Relaxed point defects in LuAuS2 (R-3m)

Each is one defect in a periodic cell, named by the atoms that it adds and removes. Nearby atoms may have rearranged, and its site needn't be the most stable one. Unless it was free, the lattice is the bulk crystal's, which may come from another functional.

P in place of one S atom (Au12Lu12PS23, charge +1, atomic moments summing to 1.1 μB), loosely relaxed in r2SCAN:
48
Lattice="-7.9374 2.2913 -7.3515 -1.9844 -8.0197 -7.3515 -9.9218 1.1457 7.3515" pbc="T T T"
Au -9.905 -3.466 -11.023
S -3.95 -6.873 -8.768
S -13.988 -3.351 -8.797
S -9.895 -3.422 -8.747
S -7.912 -0.016 -8.719
Lu -12.017 -4.523 -7.594
Lu -7.826 -4.535 -7.523
Lu -15.881 -4.588 -7.303
Lu -9.91 -1.154 -7.308
Lu -13.867 -1.129 -7.262
Lu -5.939 -1.132 -7.296
Lu -7.955 2.273 -7.34
S -13.825 -5.701 -5.995
S -5.999 -5.73 -6.006
S -11.905 -2.389 -5.97
S -7.941 -2.377 -5.956
S -9.952 1.138 -5.957
S -15.884 -2.293 -5.947
P -9.976 -5.702 -5.803
Au -13.837 -5.677 -3.703
Au -6.009 -5.651 -3.728
Au -11.883 -2.423 -3.68
Au -7.9 -2.362 -3.675
Au -15.874 -2.285 -3.679
Au -3.96 -2.338 -3.656
Au -9.902 1.136 -3.68
Au -13.894 1.156 -3.659
Au -5.982 1.176 -3.669
Au -10.094 -5.546 -3.625
S -7.923 -2.356 -1.391
S -11.876 -2.294 -1.39
S -3.954 -2.32 -1.371
S -15.79 -2.234 -1.411
S -9.916 1.128 -1.403
S -5.953 1.145 -1.395
S -13.882 1.156 -1.371
S -9.919 -5.705 -1.311
Lu -7.931 -0.091 -0.118
Lu -13.864 -3.45 -0.002
Lu -11.915 -0.008 0.016
Lu -3.961 -0.01 -0.036
Lu -9.94 -3.426 0.078
S -11.94 -4.607 1.406
S -13.881 -1.171 1.411
S -9.897 -1.099 1.412
S -5.982 -1.09 1.405
S -15.893 2.29 1.41
Au -9.895 -1.164 3.698

P in place of one S atom (Au12Lu12PS23, charge +3), loosely relaxed in r2SCAN:
48
Lattice="-7.9374 2.2913 -7.3515 -1.9844 -8.0197 -7.3515 -9.9218 1.1457 7.3515" pbc="T T T"
Au -9.678 -3.594 -11.039
S -9.752 -3.443 -8.77
S -14.008 -3.251 -8.78
S -7.864 -0.114 -8.688
S -3.977 -6.828 -8.646
Lu -11.934 -4.452 -7.889
Lu -7.59 -4.428 -7.63
Lu -15.853 -4.564 -7.4
Lu -7.908 2.223 -7.363
Lu -9.887 -1.189 -7.289
Lu -5.867 -1.117 -7.211
Lu -3.853 -4.603 -7.148
Lu -13.824 -1.141 -7.109
S -5.987 -5.697 -5.967
S -11.833 -2.579 -5.981
S -7.872 -2.395 -5.975
S -15.938 -2.306 -5.954
S -9.901 1.108 -5.968
S -13.814 -5.742 -5.878
P -11.635 -6.109 -5.663
Au -6.009 -5.507 -3.702
Au -11.786 -2.62 -3.671
Au -7.789 -2.457 -3.696
Au -15.817 -2.38 -3.672
Au -9.95 1.132 -3.709
Au -13.979 1.203 -3.685
Au -5.886 1.348 -3.669
Au -14.02 -5.571 -3.567
Au -3.946 -2.317 -3.577
Au -11.022 -5.783 -3.535
S -9.866 -5.863 -1.507
S -7.839 -2.45 -1.411
S -11.831 -2.337 -1.374
S -15.525 -2.174 -1.415
S -9.934 1.104 -1.448
S -13.867 1.176 -1.398
S -5.86 1.224 -1.392
S -3.961 -2.339 -1.287
Lu -7.82 -0.13 -0.417
Lu -9.884 -3.668 -0.222
Lu -11.963 -0.046 -0.143
Lu -3.949 -0.023 0.064
S -11.742 -4.636 1.392
S -6.09 -1.022 1.383
S -15.789 2.34 1.409
S -13.746 -1.109 1.486
S -9.71 -0.275 1.552
Au -9.698 -0.833 3.78

P in place of one S atom (Au12Lu12PS23, atomic moments summing to 0.6 μB), relaxed in r2SCAN:
48
Lattice="-7.9374 2.2913 -7.3515 -1.9844 -8.0197 -7.3515 -9.9218 1.1457 7.3515" pbc="T T T"
Au -9.935 -3.41 -11.037
S -13.919 -3.423 -8.771
S -9.903 -3.417 -8.758
S -5.958 -3.447 -8.758
S -3.947 -6.88 -8.748
S -7.926 0.01 -8.745
Lu -7.945 -4.607 -7.398
Lu -11.921 -4.538 -7.401
Lu -15.867 -4.594 -7.33
Lu -9.918 -1.147 -7.347
Lu -7.934 2.288 -7.34
S -13.868 -5.734 -5.967
S -5.966 -5.729 -5.986
S -15.864 -2.292 -5.968
S -11.925 -2.274 -5.974
S -7.943 -2.333 -5.981
S -9.921 1.137 -5.951
P -9.989 -5.748 -5.871
Au -13.871 -5.743 -3.682
Au -5.968 -5.723 -3.703
Au -15.882 -2.303 -3.687
Au -11.895 -2.284 -3.686
Au -7.933 -2.309 -3.697
Au -3.953 -2.291 -3.693
Au -13.868 1.141 -3.685
Au -5.927 1.103 -3.689
Au -9.899 1.153 -3.665
Au -9.948 -5.739 -3.644
S -11.884 -2.284 -1.4
S -7.933 -2.307 -1.412
S -3.941 -2.285 -1.407
S -5.913 1.133 -1.412
S -13.877 1.151 -1.399
S -9.892 1.155 -1.381
S -9.904 -5.721 -1.331
Lu -13.887 -3.441 -0.025
Lu -9.918 -3.429 0.022
Lu -5.944 -3.435 -0.035
Lu -15.873 -0.009 -0.019
Lu -11.899 0.002 -0.006
Lu -7.89 -0.025 -0.036
Lu -3.957 -0.009 0.002
S -11.927 -4.578 1.386
S -13.897 -1.157 1.373
S -5.936 -1.177 1.38
S -9.905 -1.12 1.387
S -15.88 2.258 1.384
Au -9.923 -1.134 3.672

P in place of one S atom (Au12Lu12PS23, charge +2, atomic moments summing to 0.6 μB), loosely relaxed in r2SCAN:
48
Lattice="-7.9374 2.2913 -7.3515 -1.9844 -8.0197 -7.3515 -9.9218 1.1457 7.3515" pbc="T T T"
Lu -9.918 -5.728 -14.694
Au -9.819 -3.566 -10.971
S -3.935 -6.815 -8.711
S -9.885 -3.533 -8.683
S -13.929 -3.348 -8.748
S -7.906 -0.056 -8.697
Lu -7.659 -4.428 -7.595
Lu -12.019 -4.57 -7.515
Lu -15.885 -4.533 -7.326
Lu -9.921 -1.19 -7.345
Lu -5.903 -1.094 -7.256
Lu -3.876 -4.576 -7.216
Lu -13.829 -1.132 -7.186
S -13.919 -5.677 -5.958
S -5.991 -5.679 -5.965
S -7.911 -2.357 -5.993
S -15.934 -2.231 -5.95
S -9.912 1.106 -5.99
S -11.857 -2.426 -5.916
Au -13.774 -5.675 -3.655
Au -5.969 -5.579 -3.682
Au -7.82 -2.412 -3.718
Au -15.835 -2.254 -3.679
Au -9.953 1.118 -3.728
Au -14.014 1.243 -3.726
Au -5.933 1.275 -3.682
Au -10.629 -6.192 -3.558
Au -11.852 -2.34 -3.625
Au -3.983 -2.278 -3.62
S -9.95 1.133 -1.466
S -9.916 -5.711 -1.396
S -7.864 -2.473 -1.441
S -15.616 -2.169 -1.417
S -13.93 1.238 -1.429
S -5.815 1.242 -1.417
S -3.969 -2.295 -1.334
S -11.859 -2.239 -1.331
Lu -7.81 -0.094 -0.497
Lu -9.911 -3.503 -0.099
Lu -11.991 0.096 -0.085
Lu -3.922 0.006 0.039
S -6.072 -1.018 1.331
S -11.808 -4.575 1.449
S -13.815 -1.103 1.447
S -15.87 2.335 1.403
S -9.765 -0.583 1.478
P -8.834 1.399 1.627
Au -9.769 -0.993 3.742

P in place of one S atom (Au23Lu23PS45, charge -1), loosely relaxed in r2SCAN:
92
Lattice="-11.9061 2.2913 -7.3515 -9.9218 -10.311 0 -11.9061 4.5827 7.3515" pbc="T T T"
Lu -11.907 2.289 -7.325
S -21.82 -5.708 -5.959
S -17.855 -5.727 -5.967
S -15.893 -2.296 -5.959
S -13.915 1.159 -5.949
Au -25.806 -5.73 -3.688
Au -21.824 -5.675 -3.674
Au -17.854 -5.723 -3.68
Au -13.887 -5.74 -3.695
Au -23.799 -2.304 -3.688
Au -19.848 -2.296 -3.687
Au -15.883 -2.289 -3.678
Au -11.915 -2.326 -3.659
Au -17.858 1.131 -3.68
Au -13.949 1.133 -3.665
Au -9.868 1.129 -3.663
S -11.9 -9.182 -1.392
S -25.793 -5.741 -1.404
S -21.828 -5.721 -1.393
S -17.867 -5.732 -1.397
S -13.874 -5.745 -1.412
S -9.913 -5.749 -1.402
S -27.791 -2.279 -1.413
S -23.802 -2.292 -1.404
S -19.848 -2.287 -1.402
S -15.865 -2.285 -1.397
S -11.906 -2.288 -1.378
S -7.933 -2.297 -1.394
S -17.863 1.132 -1.396
S -13.899 1.136 -1.385
S -9.92 1.133 -1.383
S -5.959 1.135 -1.407
S -25.798 1.153 -1.386
S -21.826 1.151 -1.384
S -19.869 4.578 -1.394
Lu -15.878 -6.867 -0.035
Lu -11.902 -6.883 -0.008
Lu -7.931 -6.877 -0.009
Lu -29.757 -3.436 -0.015
Lu -25.796 -3.448 -0.046
Lu -21.822 -3.448 0.001
Lu -17.854 -3.438 -0.033
Lu -13.885 -3.447 -0.022
Lu -9.929 -3.444 -0.025
Lu -5.957 -3.438 -0.005
Lu -27.781 0.001 -0.006
Lu -23.812 -0.005 -0.007
Lu -19.842 -0.003 0.006
Lu -15.869 0.003 0.01
Lu -7.947 0.003 0.004
Lu -3.983 0.004 -0.007
Lu -25.804 3.439 0.025
Lu -21.829 3.432 0.037
Lu -17.857 3.441 -0.032
Lu -19.888 -6.897 0.059
Lu -11.913 0.052 0.083
Lu -13.85 3.413 0.059
S -13.893 -8.013 1.377
S -27.776 -4.578 1.373
S -15.878 -4.585 1.37
S -11.903 -4.593 1.38
S -7.937 -4.588 1.379
S -23.835 -4.538 1.386
S -19.819 -4.541 1.388
S -25.804 -1.151 1.372
S -17.862 -1.151 1.383
S -13.919 -1.187 1.396
S -9.897 -1.187 1.396
S -5.952 -1.151 1.387
S -21.832 -1.141 1.384
S -23.823 2.274 1.41
S -19.828 2.291 1.392
S -15.919 2.296 1.391
S -7.894 2.293 1.387
S -21.804 5.742 1.404
P -11.91 2.305 1.466
Au -23.814 -4.576 3.673
Au -19.843 -4.572 3.674
Au -15.885 -4.574 3.654
Au -21.828 -1.153 3.667
Au -17.86 -1.152 3.666
Au -9.903 -1.156 3.682
Au -13.902 -1.142 3.68
Au -19.823 2.288 3.675
Au -15.886 2.285 3.676
Au -11.917 2.289 3.721
Au -7.936 2.285 3.672
Au -17.865 5.722 3.659
S -19.851 -4.593 5.96
S -17.858 -1.148 5.951
S -15.873 2.284 5.961
S -11.907 2.284 6.04
